Relaxed structures: F-43m AlAs(110) on P-4m2 InGaAs2(112) [zincblende (110)]

2 cells of AlAs(110) on 1 of InGaAs2(112), with [001] along [1-10]; the film is strained by +3.8% and +3.0% in the plane and −1.6% along its normal. The learned potential PET-MAD placed the film on the substrate, for up to three pairs of terminations. DFT then relaxed up to 6 Å on each side of the interface, with the rest of the substrate held and the rest of the film rigid, and the same atoms of each slab alone.

The interface (18 Al, 40 As, 11 Ga and 11 In atoms), relaxed in r2SCAN+rVV10:
80
Lattice="5.8388 0 0 0 8.3214 0 0 0 53.76" pbc="T T F"
As 4.31 1.678 7.372
As 4.081 6.077 7.534
In 5.426 3.92 8.112
Ga 5.42 8.002 8.177
In 2.943 1.801 9.647
Ga 2.927 5.968 9.724
As 1.466 7.96 9.713
As 1.476 3.971 9.882
As 4.37 5.916 11.764
As 4.333 1.921 11.906
Ga 5.822 3.903 11.878
In 5.821 8.094 11.883
Ga 2.919 1.857 13.937
As 1.46 3.852 13.853
In 2.919 6.018 13.937
As 1.46 8.183 14.021
As 4.379 1.804 15.933
In 0 3.969 16.017
Ga 0 8.13 16.017
As 4.379 6.135 16.101
As 1.46 8.077 18.013
In 2.919 1.921 18.097
Ga 2.919 6.082 18.097
As 1.46 4.086 18.181
As 4.379 6.028 20.094
Ga 0 4.033 20.177
In 0 8.194 20.177
As 4.379 2.038 20.261
As 1.46 3.98 22.174
Ga 2.919 1.985 22.258
In 2.919 6.145 22.258
As 1.46 8.311 22.341
As 4.372 1.925 24.251
In 5.837 4.085 24.336
Ga 5.832 8.249 24.33
As 4.378 6.25 24.422
As 1.451 8.186 26.318
In 2.92 2.029 26.421
Ga 2.911 6.195 26.417
As 1.457 4.2 26.494
Ga 0.002 4.169 28.494
As 4.301 6.124 28.467
In 0.002 8.251 28.489
As 4.426 2.14 28.55
Al 2.945 2.092 30.504
As 1.487 4.141 30.488
Al 2.929 6.182 30.501
As 1.613 8.295 30.558
As 4.461 6.212 32.439
As 4.453 2.058 32.456
Al 0.022 4.132 32.466
Al 0.04 8.298 32.46
Al 2.951 2.051 34.421
As 1.537 4.134 34.413
Al 2.956 6.214 34.412
As 1.534 8.293 34.422
As 4.449 2.051 36.379
Al 0.033 4.131 36.38
As 4.449 6.211 36.379
Al 0.033 8.292 36.38
Al 2.952 2.051 38.35
As 1.53 4.131 38.35
Al 2.952 6.211 38.35
As 1.53 8.292 38.35
As 4.449 2.051 40.321
Al 0.033 4.131 40.322
As 4.449 6.211 40.321
Al 0.033 8.292 40.322
Al 2.941 2.053 42.277
As 1.506 4.133 42.302
Al 2.941 6.214 42.277
As 1.506 8.294 42.302
As 4.463 2.048 44.257
Al 0.042 4.128 44.335
As 4.463 6.209 44.257
Al 0.042 8.289 44.335
Al 2.531 2.051 45.742
Al 2.531 6.212 45.742
As 1.394 4.127 46.388
As 1.394 8.288 46.388

The strained slab of F-43m AlAs(110) alone (18 Al and 18 As atoms), relaxed in r2SCAN+rVV10:
36
Lattice="5.8388 0 0 0 8.3214 0 0 0 30.24" pbc="T T F"
As 1.395 4.126 7.083
As 1.396 8.289 7.083
Al 2.534 2.051 7.726
Al 2.532 6.212 7.729
Al 0.043 4.128 9.135
Al 0.043 8.289 9.135
As 4.464 2.048 9.212
As 4.464 6.209 9.214
Al 2.943 2.053 11.193
As 1.507 4.133 11.169
Al 2.942 6.214 11.194
As 1.507 8.294 11.169
As 4.449 2.051 13.149
Al 0.033 4.131 13.149
As 4.449 6.211 13.149
Al 0.033 8.292 13.149
Al 2.952 2.051 15.12
As 1.53 4.131 15.12
Al 2.952 6.211 15.12
As 1.53 8.292 15.12
As 4.449 2.051 17.091
Al 0.033 4.131 17.091
As 4.449 6.211 17.091
Al 0.033 8.292 17.091
Al 2.941 2.053 19.046
Al 2.941 6.214 19.046
As 1.506 4.133 19.071
As 1.506 8.294 19.071
As 4.463 2.048 21.027
As 4.463 6.209 21.027
Al 0.042 4.128 21.105
Al 0.042 8.289 21.105
Al 2.531 2.051 22.512
Al 2.531 6.212 22.512
As 1.394 4.127 23.157
As 1.394 8.288 23.157
